Relaxed point defects in SeP2S3Br2Zn8 (P1)

Each is one defect in a periodic cell, named by the atoms that it adds and removes. Nearby atoms may have rearranged, and its site needn't be the most stable one. Unless it was free, the lattice is the bulk crystal's, which may come from another functional.

One interstitial Zn atom (Br8P8S12Se4Zn33, charge +1, atomic moments summing to 0.6 μB), relaxed in r2SCAN:
65
Lattice="7.922 6.7919 -6.461 7.9232 -6.7879 6.4666 7.9186 -6.8001 -6.4738" pbc="T T T"
Zn 16.096 -0.98 -10.485
Br 13.83 -2.302 -9.677
S 17.879 -2.235 -9.674
S 11.919 1.146 -9.728
Zn 9.961 -0.702 -8.024
Zn 15.653 -5.751 -7.398
Zn 17.918 -2.018 -7.365
Zn 12.018 0.973 -7.38
Zn 10.025 4.81 -7.381
Zn 13.736 -2.378 -7.041
S 13.858 -4.597 -6.454
Br 9.926 -4.733 -6.365
Br 17.85 -4.557 -6.436
Se 7.853 -1.257 -6.36
P 11.902 -1.15 -6.403
Se 15.811 -1.245 -6.435
Br 9.923 2.331 -6.383
Se 7.917 5.56 -6.43
Zn 9.995 -2.359 -5.936
Zn 19.597 -7.775 -4.29
Zn 11.686 -7.774 -4.173
Zn 16.1 -7.802 -4.116
Zn 13.94 -4.853 -4.134
Zn 6.026 -4.847 -4.145
Zn 11.817 -0.884 -4.092
Zn 6.022 1.958 -4.133
Zn 16.108 -0.983 -4.025
Zn 8.076 -0.952 -3.896
Zn 17.801 -4.541 -3.734
Zn 9.864 2.303 -3.715
Zn 9.89 -4.63 -3.577
S 17.898 -9.038 -3.309
S 9.98 -2.264 -3.328
Br 13.875 -9.097 -3.2
P 7.918 -5.67 -3.186
P 15.877 -5.691 -3.239
S 11.935 -5.647 -3.195
Br 5.916 -2.32 -3.191
Br 13.869 -2.311 -3.215
S 17.879 -2.265 -3.216
S 4.003 1.156 -3.233
P 7.948 1.189 -3.185
S 11.907 1.24 -3.21
Zn 15.707 -5.75 -0.958
Zn 12.151 -5.88 -0.877
Zn 7.669 -5.807 -0.93
Zn 10.005 -2.102 -0.882
Zn 4.312 0.865 -0.946
Zn 12.102 0.934 -0.901
Zn 13.675 -9.193 -0.544
Zn 5.803 -2.382 -0.512
Zn 13.768 -2.375 -0.529
P 11.901 -1.166 -0.072
S 13.842 -11.41 0.006
P 11.874 -7.942 0.026
S 5.884 -4.631 0.01
Br 9.917 -4.563 0.003
S 13.904 -4.616 0.008
Se 7.91 -1.233 -0.042
P 3.98 -1.149 0.032
Zn 11.667 -7.773 2.29
Zn 6.024 -4.808 2.336
Zn 9.891 -4.54 2.826
P 7.942 -5.655 3.241
Zn 7.621 -5.831 5.485

Br in place of one Zn atom (Br9P8S12Se4Zn31, charge +1), loosely relaxed in r2SCAN:
64
Lattice="7.922 6.7919 -6.461 7.9232 -6.7879 6.4666 7.9186 -6.8001 -6.4738" pbc="T T T"
Zn 16.108 -0.943 -10.354
Br 13.832 -2.287 -9.666
S 17.881 -2.269 -9.678
S 11.884 1.233 -9.681
Zn 12.1 -5.835 -7.375
Zn 15.613 -5.757 -7.433
Zn 20.023 -5.741 -7.435
Zn 17.914 -2.058 -7.374
Zn 10.009 -2.003 -7.38
Zn 12.106 0.985 -7.368
Zn 10.089 4.701 -7.435
Zn 13.734 -2.306 -6.966
S 13.845 -4.58 -6.491
Se 15.853 -1.188 -6.467
P 11.872 -1.09 -6.499
Br 17.856 -4.582 -6.444
Br 9.932 -4.487 -6.448
Se 7.922 -1.225 -6.433
Br 9.874 2.286 -6.448
Se 8.203 5.824 -6.357
Zn 11.66 -7.776 -4.184
Zn 13.909 -4.789 -4.159
Zn 11.723 -0.973 -4.231
Zn 5.994 -4.807 -4.127
Zn 5.97 1.853 -4.091
Zn 16.073 -7.768 -4.014
Zn 19.591 -7.732 -3.994
Zn 8.195 -0.98 -4.016
Zn 16.019 -0.999 -4.024
Zn 9.857 -4.518 -3.739
Zn 17.743 -4.535 -3.707
Zn 9.848 2.27 -3.74
Br 13.844 -2.298 -3.465
S 11.87 -5.63 -3.269
S 11.886 1.174 -3.251
Br 13.833 -9.084 -3.2
S 17.849 -9.052 -3.218
P 15.816 -5.65 -3.231
P 7.918 -5.593 -3.194
Br 5.919 -2.274 -3.208
S 17.844 -2.26 -3.245
S 10.001 -2.244 -3.239
P 7.942 1.136 -3.217
Zn 15.67 -12.406 -1.006
Zn 12.02 -5.965 -0.988
Zn 15.567 -5.805 -0.977
Zn 9.994 -2.098 -0.953
Zn 7.673 -5.737 -0.936
Zn 13.741 -9.116 -0.515
Zn 5.834 -2.311 -0.531
Br 13.69 -2.115 -0.164
S 13.852 -11.375 0.009
P 11.854 -7.982 0.035
S 5.911 -4.548 0.016
Br 9.935 -4.507 0.009
Se 7.957 -1.187 0.024
P 3.965 -1.107 0.02
S 13.734 -4.851 0.065
P 11.74 -0.978 0.143
Zn 11.635 -7.754 2.295
Zn 5.993 -4.807 2.329
Zn 9.846 -4.52 2.733
P 7.92 -5.644 3.208
S 11.851 -5.627 3.255

Br in place of one Zn atom (Br9P8S12Se4Zn31, charge -1), relaxed in r2SCAN:
64
Lattice="7.922 6.7919 -6.461 7.9232 -6.7879 6.4666 7.9186 -6.8001 -6.4738" pbc="T T T"
Zn 15.858 -1.195 -10.468
Br 13.681 -2.427 -9.66
S 17.843 -2.203 -9.72
Zn 15.61 -5.744 -7.46
Zn 12.04 -5.794 -7.415
Zn 10.043 -2.017 -7.426
Zn 17.954 -1.977 -7.416
Zn 12.119 0.988 -7.389
Zn 10.009 4.789 -7.356
Zn 13.729 -2.304 -6.927
Br 9.944 -4.457 -6.671
S 13.848 -4.564 -6.509
Br 17.863 -4.505 -6.477
Se 7.949 -1.149 -6.478
P 11.885 -1.069 -6.467
Se 15.857 -1.237 -6.41
Br 9.921 2.303 -6.443
Se 7.911 5.63 -6.432
Zn 19.542 -7.748 -4.227
Zn 11.645 -7.634 -4.213
Zn 14.131 -4.836 -4.231
Zn 5.891 -4.709 -4.231
Zn 11.579 -0.872 -4.201
Zn 5.958 1.944 -4.164
Zn 8.316 -0.87 -4.058
Zn 16.112 -7.747 -4.043
Zn 16.059 -0.998 -3.986
Zn 17.861 -4.478 -3.758
Zn 9.84 2.326 -3.698
Br 9.538 -5.469 -3.438
S 17.866 -9.055 -3.28
S 19.81 -5.619 -3.251
S 9.971 -2.185 -3.293
Br 13.925 -9.103 -3.214
S 12.34 -5.713 -3.204
P 15.997 -5.621 -3.24
Br 5.921 -2.289 -3.217
Br 13.88 -2.272 -3.215
S 17.881 -2.231 -3.206
P 7.904 1.205 -3.246
S 11.879 1.256 -3.227
P 7.378 -5.961 -3.068
Zn 10.03 -1.909 -1.06
Zn 15.707 -12.489 -0.972
Zn 12.313 -5.919 -0.963
Zn 15.653 -5.706 -0.988
Zn 12.144 0.967 -0.928
Zn 7.571 -5.766 -0.776
Zn 13.774 -9.058 -0.553
Zn 13.737 -2.28 -0.571
Zn 5.819 -2.235 -0.509
S 13.882 -11.321 -0.051
P 11.891 -7.916 0.016
Br 9.813 -4.531 -0.02
S 13.897 -4.525 0.002
Se 7.942 -1.158 0.001
P 3.943 -1.065 -0.001
P 11.88 -1.097 -0.01
S 5.847 -4.483 0.068
Zn 11.669 -7.766 2.28
Zn 5.991 -4.779 2.377
Zn 9.823 -4.529 2.615
P 7.92 -5.653 3.221
S 11.861 -5.624 3.176

Br in place of one Zn atom (Br9P8S12Se4Zn31, charge -3), relaxed in r2SCAN:
64
Lattice="7.922 6.7919 -6.461 7.9232 -6.7879 6.4666 7.9186 -6.8001 -6.4738" pbc="T T T"
Zn 15.93 -0.879 -10.434
S 17.788 -2.125 -9.687
Br 13.515 -2.54 -9.619
P 14.885 0.678 -9.141
Zn 12.987 0.661 -7.776
Zn 10.134 -1.616 -7.557
Zn 15.686 -5.713 -7.453
Zn 17.912 -2.009 -7.372
Br 10.553 -4.068 -7.253
Zn 9.967 4.719 -7.29
Zn 13.694 -2.339 -6.872
Br 17.83 -4.53 -6.474
Se 7.975 -1.186 -6.455
P 11.983 -0.888 -6.462
S 13.935 -4.608 -6.429
Br 9.899 2.252 -6.417
Se 15.887 -1.198 -6.316
Br 9.187 -5.598 -5.001
Zn 19.535 -7.664 -4.291
Zn 11.309 -7.35 -4.288
Zn 11.578 -0.801 -4.206
Zn 5.986 1.956 -4.16
Zn 16.021 -7.68 -4.097
Zn 13.832 -4.894 -4.098
Zn 5.855 -4.768 -4.127
Zn 8.333 -0.87 -4.031
Zn 16.11 -0.938 -3.918
Zn 9.831 2.415 -3.793
Zn 17.658 -4.473 -3.718
S 17.806 -8.9 -3.363
S 19.606 -5.554 -3.325
S 9.996 -2.227 -3.342
Br 13.92 -9.061 -3.174
P 15.781 -5.604 -3.208
Br 5.946 -2.289 -3.179
Br 13.823 -2.241 -3.231
S 17.875 -2.247 -3.158
P 7.946 1.227 -3.246
S 11.88 1.325 -3.21
S 11.904 -5.517 -3.118
Zn 10.024 -1.937 -1.099
Zn 4.333 0.903 -1.008
Zn 12.187 -6.011 -0.944
Zn 15.649 -5.733 -0.932
Zn 12.158 0.972 -0.932
Zn 15.706 -12.735 -0.668
Zn 7.956 -5.588 -0.725
Zn 13.825 -9.148 -0.573
Zn 13.615 -2.442 -0.618
Zn 5.8 -2.301 -0.309
P 11.868 -1.106 -0.065
S 13.872 -11.386 0.035
P 11.916 -8.049 0.007
S 13.815 -4.655 -0.004
Br 10.02 -4.488 0.034
P 3.915 -1.086 0.028
Se 7.937 -1.149 -0.04
Se 15.696 -1.49 0.092
S 6.086 -4.48 0.234
Zn 11.723 -7.9 2.27
Zn 6.097 -4.767 2.517
S 11.949 -5.773 3.126
Zn 9.923 -4.489 3.169
P 7.971 -5.67 3.497

Br in place of one Zn atom (Br9P8S12Se4Zn31, charge -2, atomic moments summing to 0.6 μB), relaxed in r2SCAN:
64
Lattice="7.922 6.7919 -6.461 7.9232 -6.7879 6.4666 7.9186 -6.8001 -6.4738" pbc="T T T"
Zn 15.837 -1.101 -10.42
S 17.789 -2.148 -9.687
Br 13.59 -2.525 -9.64
P 14.997 0.704 -9.293
Zn 12.797 0.819 -7.684
Zn 15.694 -5.73 -7.457
Zn 10.16 -1.726 -7.525
Zn 17.954 -1.999 -7.375
Zn 9.999 4.72 -7.294
Br 10.366 -4.217 -7.118
Zn 13.761 -2.357 -6.868
Br 17.85 -4.513 -6.464
Se 8.004 -1.186 -6.465
P 12.022 -0.948 -6.486
S 13.936 -4.614 -6.447
Br 9.905 2.266 -6.422
Se 7.832 5.411 -6.389
Se 15.905 -1.205 -6.329
Br 8.999 -5.385 -4.659
Zn 19.558 -7.713 -4.289
Zn 11.366 -7.401 -4.244
Zn 11.615 -0.813 -4.223
Zn 5.994 1.92 -4.179
Zn 16.06 -7.72 -4.076
Zn 13.874 -4.914 -4.114
Zn 5.768 -4.756 -4.15
Zn 8.364 -0.869 -4.044
Zn 16.094 -0.943 -3.91
Zn 9.849 2.384 -3.794
Zn 17.66 -4.461 -3.71
S 17.851 -8.957 -3.337
S 19.614 -5.592 -3.283
S 10.027 -2.21 -3.346
Br 13.928 -9.064 -3.193
P 15.813 -5.633 -3.211
S 11.937 -5.52 -3.159
Br 5.935 -2.329 -3.172
Br 13.859 -2.255 -3.229
S 17.879 -2.24 -3.161
P 7.951 1.216 -3.248
S 11.891 1.314 -3.232
Zn 10.049 -1.964 -1.097
Zn 12.18 -5.946 -0.964
Zn 4.313 0.931 -0.997
Zn 15.653 -5.733 -0.936
Zn 12.131 0.977 -0.944
Zn 15.658 -12.639 -0.691
Zn 7.875 -5.659 -0.735
Zn 13.827 -9.099 -0.571
Zn 13.675 -2.392 -0.606
Zn 5.812 -2.241 -0.369
P 11.886 -1.104 -0.064
S 13.829 -11.348 0.028
P 11.931 -7.983 0.006
S 13.836 -4.616 -0.01
Br 9.956 -4.512 -0.049
Se 7.965 -1.161 -0.03
P 3.915 -1.062 0.043
S 6.052 -4.457 0.158
Zn 11.716 -7.878 2.27
Zn 6.073 -4.758 2.463
S 11.941 -5.745 3.141
Zn 9.905 -4.519 3.159
P 7.935 -5.659 3.455

S in place of one Zn atom (Br8P8S13Se4Zn31, charge +2), relaxed in r2SCAN:
64
Lattice="7.922 6.7919 -6.461 7.9232 -6.7879 6.4666 7.9186 -6.8001 -6.4738" pbc="T T T"
Zn 16.085 -0.99 -10.305
S 17.913 -2.256 -9.692
Br 13.843 -2.271 -9.642
Zn 9.962 -1.982 -7.424
Zn 18.009 -1.957 -7.398
Zn 12.136 0.946 -7.426
Zn 9.997 4.701 -7.431
Zn 13.737 -2.319 -6.841
S 13.845 -4.611 -6.522
Br 17.939 -4.622 -6.472
Br 9.849 -4.537 -6.472
Se 15.891 -1.2 -6.515
P 11.838 -1.11 -6.526
Br 9.89 2.271 -6.455
Se 7.837 5.54 -6.332
Zn 11.638 -0.946 -4.266
Zn 11.681 -7.74 -4.199
Zn 5.986 -4.812 -4.157
Zn 13.909 -4.8 -4.203
Zn 16.098 -0.988 -4.09
Zn 19.65 -7.817 -4.021
Zn 16.06 -7.727 -4.019
Zn 8.146 -0.979 -4.011
Zn 5.963 2.04 -3.928
Zn 9.855 -4.497 -3.782
Zn 17.766 -4.533 -3.771
Br 13.851 -2.264 -3.675
Zn 9.874 2.271 -3.707
S 17.836 -9.044 -3.264
P 7.926 -5.603 -3.257
S 11.879 -5.582 -3.274
S 19.809 -5.616 -3.284
S 17.881 -2.255 -3.264
Br 13.84 -9.083 -3.237
P 15.813 -5.599 -3.237
Br 5.921 -2.284 -3.203
S 9.965 -2.23 -3.233
S 11.887 1.146 -3.234
P 7.94 1.157 -3.247
Zn 15.595 -12.499 -0.988
Zn 7.655 -5.758 -0.998
Zn 12.007 -5.805 -0.986
Zn 15.687 -5.711 -0.974
Zn 7.717 1.027 -0.978
Zn 10.031 -2.137 -0.935
Zn 4.159 0.949 -0.913
Zn 12.166 0.928 -0.945
Zn 13.74 -9.095 -0.585
S 13.682 -2.338 -0.57
Zn 5.806 -2.298 -0.513
S 13.827 -11.361 -0.014
Se 15.808 -7.937 0.019
P 11.945 -7.838 0.03
S 5.913 -4.563 -0.01
Br 9.912 -4.525 -0.007
Se 7.988 -1.194 0.017
P 3.897 -1.114 0.002
S 13.727 -4.354 0.123
P 12.002 -1.238 0.109
Zn 11.691 -7.741 2.305
Zn 5.991 -4.855 2.308
Zn 9.818 -4.522 2.775
P 7.912 -5.682 3.227
S 11.851 -5.593 3.246

S in place of one Zn atom (Br8P8S13Se4Zn31, charge +1, atomic moments summing to 0.7 μB), loosely relaxed in r2SCAN:
64
Lattice="7.922 6.7919 -6.461 7.9232 -6.7879 6.4666 7.9186 -6.8001 -6.4738" pbc="T T T"
Zn 16.162 -0.929 -10.437
Br 13.861 -2.268 -9.687
S 17.918 -2.257 -9.693
Zn 15.631 -5.756 -7.452
Zn 12.102 -5.844 -7.376
Zn 9.955 -1.978 -7.401
Zn 17.978 -2.014 -7.394
Zn 12.109 0.974 -7.427
Zn 10.065 4.764 -7.415
Zn 13.73 -2.302 -6.899
S 13.853 -4.583 -6.51
Br 17.93 -4.645 -6.465
Br 9.9 -4.48 -6.462
Se 15.881 -1.212 -6.5
P 11.841 -1.089 -6.534
Br 9.867 2.277 -6.46
Se 8.059 5.688 -6.382
Zn 11.667 -0.945 -4.27
Zn 11.688 -7.747 -4.203
Zn 5.991 -4.825 -4.162
Zn 13.903 -4.766 -4.183
Zn 16.086 -0.979 -4.067
Zn 19.644 -7.812 -4.043
Zn 16.061 -7.72 -3.998
Zn 8.15 -0.974 -4.017
Zn 5.947 2.024 -3.967
Zn 9.838 -4.494 -3.769
Zn 17.757 -4.517 -3.747
Zn 9.864 2.275 -3.727
Br 13.856 -2.244 -3.629
S 11.871 -5.585 -3.282
S 19.801 -5.609 -3.283
S 17.883 -2.243 -3.252
Br 13.849 -9.088 -3.227
S 17.834 -9.035 -3.241
P 7.917 -5.602 -3.224
P 15.803 -5.592 -3.219
Br 5.928 -2.284 -3.22
S 9.971 -2.223 -3.248
S 11.884 1.145 -3.221
P 7.929 1.16 -3.247
Zn 15.649 -12.509 -0.988
Zn 11.98 -5.86 -0.997
Zn 7.665 -5.768 -0.967
Zn 15.599 -5.69 -0.953
Zn 9.993 -2.107 -0.949
Zn 12.2 0.839 -0.934
Zn 13.735 -9.126 -0.571
S 13.594 -2.427 -0.494
Zn 5.86 -2.309 -0.527
S 13.838 -11.392 -0.021
P 11.913 -7.895 0.015
Se 15.791 -7.93 0.019
S 5.908 -4.567 -0.008
Br 9.881 -4.532 -0.002
Se 7.976 -1.175 0.03
P 3.99 -1.116 0.005
S 13.627 -4.483 0.12
P 11.914 -1.296 0.111
Zn 11.676 -7.743 2.286
Zn 5.982 -4.848 2.31
Zn 9.822 -4.51 2.763
P 7.912 -5.656 3.217
S 11.842 -5.605 3.255

Se in place of one Zn atom (Br8P8S12Se5Zn31, charge +2), relaxed in r2SCAN:
64
Lattice="7.922 6.7919 -6.461 7.9232 -6.7879 6.4666 7.9186 -6.8001 -6.4738" pbc="T T T"
Zn 16.089 -0.976 -10.276
Br 13.846 -2.286 -9.673
S 17.909 -2.26 -9.687
Zn 9.97 -1.992 -7.438
Zn 17.987 -1.995 -7.388
Zn 12.122 0.965 -7.418
Zn 10.029 4.708 -7.416
Zn 13.73 -2.312 -6.891
S 13.845 -4.6 -6.525
Br 17.916 -4.61 -6.463
Br 9.865 -4.53 -6.464
Se 15.88 -1.2 -6.514
P 11.837 -1.103 -6.538
Br 9.877 2.274 -6.461
Se 7.897 -1.177 -6.449
Se 7.899 5.598 -6.322
Zn 11.61 -0.929 -4.28
Zn 11.684 -7.748 -4.19
Zn 5.989 -4.806 -4.152
Zn 13.908 -4.81 -4.211
Zn 16.116 -0.96 -4.097
Zn 19.659 -7.787 -4.012
Zn 16.065 -7.725 -4.012
Zn 8.146 -0.987 -4.015
Zn 5.964 1.972 -3.94
Zn 9.859 -4.502 -3.763
Zn 17.755 -4.528 -3.751
Br 13.838 -2.236 -3.723
Zn 9.861 2.277 -3.73
S 17.853 -9.041 -3.278
S 11.884 -5.59 -3.266
S 19.809 -5.593 -3.275
Br 13.843 -9.082 -3.226
P 7.922 -5.591 -3.239
P 15.806 -5.601 -3.224
Br 5.918 -2.287 -3.205
S 17.865 -2.254 -3.247
S 9.966 -2.234 -3.231
P 7.949 1.142 -3.232
S 11.881 1.157 -3.235
Zn 15.621 -12.457 -0.995
Zn 12.018 -5.841 -0.978
Zn 7.668 -5.748 -0.98
Zn 15.627 -5.74 -0.961
Zn 7.712 1.019 -0.97
Zn 10.018 -2.117 -0.934
Zn 4.164 0.949 -0.908
Zn 12.15 0.966 -0.942
Se 13.742 -2.33 -0.66
Zn 13.739 -9.099 -0.565
Zn 5.81 -2.301 -0.513
S 13.834 -11.362 -0.012
P 11.92 -7.874 0.035
S 5.913 -4.561 -0.009
Br 9.923 -4.519 -0.001
Se 7.976 -1.198 0.027
P 3.919 -1.11 0.014
S 13.746 -4.525 0.132
P 11.953 -1.184 0.104
Zn 11.68 -7.757 2.309
Zn 5.983 -4.833 2.308
Zn 9.828 -4.519 2.75
P 7.911 -5.66 3.219
S 11.845 -5.611 3.25

Se in place of one Zn atom (Br8P8S12Se5Zn31, charge +1, atomic moments summing to 0.6 μB), loosely relaxed in r2SCAN:
64
Lattice="7.922 6.7919 -6.461 7.9232 -6.7879 6.4666 7.9186 -6.8001 -6.4738" pbc="T T T"
Zn 16.103 -0.942 -10.361
Br 13.854 -2.289 -9.688
S 17.888 -2.261 -9.7
Zn 15.625 -5.774 -7.443
Zn 9.981 -1.996 -7.429
Zn 17.949 -2.048 -7.398
Zn 12.113 0.98 -7.414
Zn 10.044 4.738 -7.411
Zn 13.731 -2.304 -6.9
S 13.849 -4.59 -6.513
Br 17.886 -4.608 -6.459
Br 9.91 -4.488 -6.458
Se 15.871 -1.187 -6.508
P 11.843 -1.087 -6.535
Br 9.856 2.283 -6.461
Se 7.903 -1.203 -6.445
Se 8.037 5.765 -6.357
Zn 11.653 -0.939 -4.269
Zn 11.664 -7.759 -4.207
Zn 5.989 -4.808 -4.154
Zn 13.91 -4.806 -4.188
Zn 16.06 -0.976 -4.071
Zn 19.648 -7.773 -4.039
Zn 16.083 -7.738 -4.022
Zn 8.163 -0.977 -4.018
Zn 5.955 1.941 -4.026
Zn 9.853 -4.503 -3.751
Zn 17.748 -4.522 -3.737
Zn 9.851 2.274 -3.736
Br 13.834 -2.27 -3.643
S 17.861 -9.045 -3.265
S 11.873 -5.61 -3.277
S 19.803 -5.582 -3.263
Br 13.839 -9.075 -3.226
P 7.915 -5.588 -3.215
P 15.812 -5.623 -3.218
Br 5.916 -2.274 -3.223
S 9.982 -2.23 -3.235
S 17.842 -2.247 -3.24
P 7.933 1.148 -3.231
S 11.884 1.167 -3.24
Zn 15.652 -12.422 -1.007
Zn 11.992 -5.914 -0.99
Zn 15.576 -5.768 -0.954
Zn 7.671 -5.729 -0.957
Zn 10.04 -2.09 -0.935
Zn 4.181 0.946 -0.904
Zn 12.151 0.954 -0.944
Zn 13.733 -9.101 -0.56
Zn 5.845 -2.298 -0.531
Se 13.782 -2.303 -0.468
S 13.84 -11.361 -0.015
P 11.871 -7.939 0.02
S 5.904 -4.55 -0.002
Br 9.915 -4.514 -0.005
Se 7.982 -1.196 0.02
P 3.963 -1.124 0.003
S 13.702 -4.708 0.097
P 11.915 -1.141 0.109
Zn 11.645 -7.758 2.287
Zn 5.985 -4.82 2.312
Zn 9.842 -4.518 2.731
P 7.918 -5.644 3.204
S 11.844 -5.625 3.254

P in place of one Br atom (Br7P9S12Se4Zn32, charge -2), relaxed in r2SCAN:
64
Lattice="7.922 6.7919 -6.461 7.9232 -6.7879 6.4666 7.9186 -6.8001 -6.4738" pbc="T T T"
Zn 16.084 -0.958 -10.524
Br 13.841 -2.293 -9.707
S 17.868 -2.242 -9.712
Zn 15.606 -5.734 -7.435
Zn 10.032 -1.995 -7.397
Zn 17.898 -1.995 -7.39
Zn 12.117 0.928 -7.379
Zn 9.981 4.831 -7.391
Zn 13.73 -2.31 -6.978
S 13.854 -4.571 -6.467
Br 9.916 -4.526 -6.463
Br 17.839 -4.52 -6.464
Br 9.909 2.282 -6.457
Se 15.831 -1.185 -6.435
P 11.871 -1.112 -6.434
Zn 11.66 -7.717 -4.205
Zn 19.592 -7.747 -4.214
Zn 5.989 -4.82 -4.16
Zn 6.004 1.974 -4.184
Zn 16.101 -7.739 -4.05
Zn 12.01 -1.165 -4.099
Zn 8.229 -0.948 -4.052
Zn 13.941 -4.438 -4.022
Zn 15.742 -1.141 -3.868
Zn 9.87 -4.512 -3.686
Zn 17.751 -4.5 -3.673
Zn 9.878 2.266 -3.736
P 15.81 -5.634 -3.268
S 9.964 -2.234 -3.252
S 11.885 1.169 -3.261
Br 13.842 -9.069 -3.22
S 17.874 -9.038 -3.246
P 7.918 -5.633 -3.241
S 11.894 -5.613 -3.248
S 19.809 -5.604 -3.241
Br 5.91 -2.284 -3.221
P 13.838 -2.277 -3.243
S 17.84 -2.221 -3.23
P 7.928 1.162 -3.237
Zn 7.686 -5.782 -0.973
Zn 15.573 -5.743 -1.002
Zn 13.704 -2.313 -0.954
Zn 10.049 -1.976 -0.951
Zn 12.116 0.907 -0.954
Zn 12.143 -5.849 -0.94
Zn 4.234 0.953 -0.913
Zn 13.729 -9.112 -0.509
Zn 5.815 -2.318 -0.517
S 13.838 -11.373 -0.019
Se 15.838 -7.984 -0.004
P 11.864 -7.912 -0.004
S 5.927 -4.573 0.004
Br 9.911 -4.524 0.006
S 13.838 -4.542 -0.016
Se 7.926 -1.193 -0.004
Se 15.803 -1.206 0.026
P 3.956 -1.117 -0.002
P 11.929 -1.146 0.008
Zn 11.589 -7.73 2.26
Zn 6.006 -4.865 2.349
Zn 9.849 -4.522 2.731
P 7.954 -5.681 3.217
S 11.899 -5.599 3.22
Zn 7.701 -5.775 5.485

P in place of one Br atom (Br7P9S12Se4Zn32, charge -1, atomic moments summing to 0.6 μB), relaxed in r2SCAN:
64
Lattice="7.922 6.7919 -6.461 7.9232 -6.7879 6.4666 7.9186 -6.8001 -6.4738" pbc="T T T"
Zn 16.091 -0.973 -10.512
Br 13.837 -2.29 -9.702
S 17.878 -2.264 -9.705
Zn 15.615 -5.732 -7.44
Zn 10.027 -2.027 -7.397
Zn 17.919 -2.019 -7.383
Zn 12.125 0.935 -7.366
Zn 9.985 4.831 -7.383
Zn 13.766 -2.31 -7.012
S 13.844 -4.572 -6.473
Br 9.916 -4.521 -6.461
Br 17.844 -4.54 -6.46
P 11.891 -1.135 -6.46
Br 9.915 2.275 -6.465
Se 15.849 -1.19 -6.432
Zn 19.602 -7.752 -4.216
Zn 11.657 -7.744 -4.208
Zn 5.984 -4.817 -4.155
Zn 6.001 1.975 -4.165
Zn 16.043 -7.705 -4.059
Zn 13.836 -4.515 -4.08
Zn 11.963 -1.194 -4.143
Zn 8.229 -0.947 -4.053
Zn 15.761 -1.115 -3.881
Zn 9.845 -4.513 -3.677
Zn 17.767 -4.476 -3.674
Zn 9.897 2.244 -3.748
S 17.839 -8.995 -3.258
S 11.914 1.117 -3.265
Br 13.849 -9.065 -3.221
P 7.909 -5.647 -3.236
S 11.871 -5.627 -3.246
P 15.794 -5.562 -3.247
S 19.797 -5.607 -3.235
Br 5.915 -2.284 -3.223
P 13.902 -2.326 -3.222
S 9.979 -2.238 -3.241
S 17.829 -2.202 -3.223
P 7.936 1.163 -3.24
Zn 7.688 -5.782 -0.967
Zn 15.569 -5.716 -0.977
Zn 12.138 -5.845 -0.928
Zn 13.726 -2.327 -0.925
Zn 10.043 -1.982 -0.932
Zn 12.128 0.92 -0.943
Zn 4.21 0.958 -0.923
Zn 13.735 -9.108 -0.499
Zn 5.818 -2.311 -0.534
S 13.846 -11.366 -0.014
Se 15.845 -7.964 -0.01
P 11.871 -7.909 0
S 5.93 -4.564 0
Br 9.915 -4.516 0.002
S 13.827 -4.533 0
Se 7.925 -1.178 -0.002
Se 15.806 -1.206 0.031
P 3.961 -1.111 -0.004
P 11.936 -1.144 -0.003
Zn 11.588 -7.719 2.261
Zn 6.013 -4.854 2.338
Zn 9.846 -4.5 2.718
P 7.951 -5.664 3.225
S 11.887 -5.584 3.216
Zn 7.706 -5.771 5.496

P in place of one Zn atom (Br8P9S12Se4Zn31, charge +3), loosely relaxed in r2SCAN:
64
Lattice="7.922 6.7919 -6.461 7.9232 -6.7879 6.4666 7.9186 -6.8001 -6.4738" pbc="T T T"
Zn 16.037 -1.011 -10.313
S 17.864 -2.252 -9.684
Br 13.84 -2.278 -9.599
Zn 10.106 4.625 -7.468
Zn 20.066 -5.802 -7.412
Zn 10.014 -2.021 -7.392
Zn 17.989 -1.978 -7.369
Zn 12.151 0.916 -7.41
Zn 13.744 -2.355 -6.818
Br 9.844 -4.554 -6.486
S 13.835 -4.629 -6.498
Br 17.91 -4.596 -6.495
Br 9.897 2.255 -6.471
Se 15.862 -1.217 -6.439
P 11.879 -1.133 -6.442
Zn 11.642 -7.773 -4.193
Zn 13.888 -5.064 -4.243
Zn 5.982 -4.813 -4.151
Zn 11.465 -0.837 -4.236
Zn 19.7 -7.817 -4.082
Zn 16.307 -0.861 -4.089
Zn 16.104 -7.741 -4.031
Zn 8.089 -0.996 -4.026
Zn 5.96 2.063 -3.965
Zn 9.828 -4.511 -3.821
Zn 17.796 -4.548 -3.838
Zn 9.842 2.291 -3.701
Br 13.844 -9.073 -3.257
S 17.897 -9.017 -3.255
P 7.913 -5.631 -3.264
S 11.851 -5.598 -3.299
P 15.845 -5.601 -3.262
S 19.816 -5.642 -3.277
S 17.932 -2.274 -3.288
P 7.917 1.152 -3.281
Br 5.914 -2.282 -3.214
S 9.915 -2.245 -3.244
S 11.874 1.203 -3.228
Br 13.779 -2.239 -2.851
Zn 15.574 -12.427 -1.008
Zn 7.654 -5.773 -0.992
Zn 11.966 -5.814 -1.012
Zn 15.761 -5.77 -1.008
Zn 7.698 1.008 -1.01
Zn 10.011 -2.13 -0.949
Zn 4.143 0.942 -0.945
Zn 13.751 -9.078 -0.621
P 13.741 -2.282 -0.552
Zn 5.807 -2.295 -0.51
S 13.822 -11.333 -0.005
Se 15.835 -7.962 0.001
P 11.944 -7.842 -0.004
S 5.913 -4.563 -0.028
Br 9.911 -4.518 -0.015
S 13.77 -4.283 -0.02
Se 15.671 -1.279 0.023
Se 7.978 -1.197 0.012
P 11.993 -1.194 0.012
P 3.907 -1.11 0.009
Zn 11.745 -7.74 2.269
Zn 5.98 -4.821 2.281
Zn 9.834 -4.481 2.758
P 7.909 -5.621 3.218
S 11.859 -5.582 3.208
